Relaxed surfaces of MoTa3S8 (P63/mmc)

Miller indices refer to the conventional cell with roughly a = 6.6 Å, c = 12.2 Å. A slab's termination, or an adsorbate's site, needn't be the most stable one. Unless it was free, the lattice is the bulk crystal's, which may come from another functional.

A (0001) slab (2 Mo, 16 S and 6 Ta atoms), relaxed in r2SCAN+rVV10:
24
Lattice="6.5951 0 0 3.2975 5.7085 0 0 0 24.1408" pbc="T T F"
S 3.298 1.9 7.45
S 6.595 1.897 7.47
S 4.93 4.755 7.506
S 8.26 4.755 7.506
Ta 3.298 0.034 9.033
Mo 6.595 0.035 9.037
Ta 1.653 2.81 9.033
Ta 4.942 2.81 9.033
S 3.298 1.901 10.608
S 6.595 1.899 10.59
S 4.931 4.755 10.556
S 8.259 4.755 10.556
S 6.595 3.808 13.533
S 1.634 0.954 13.585
S 4.961 0.954 13.585
S 3.298 3.81 13.551
Ta 4.95 2.899 15.108
Ta 8.24 2.899 15.108
Mo 3.298 5.674 15.104
Ta 6.595 5.674 15.107
S 1.632 0.953 16.635
S 4.963 0.953 16.635
S 3.298 3.812 16.671
S 6.595 3.808 16.691
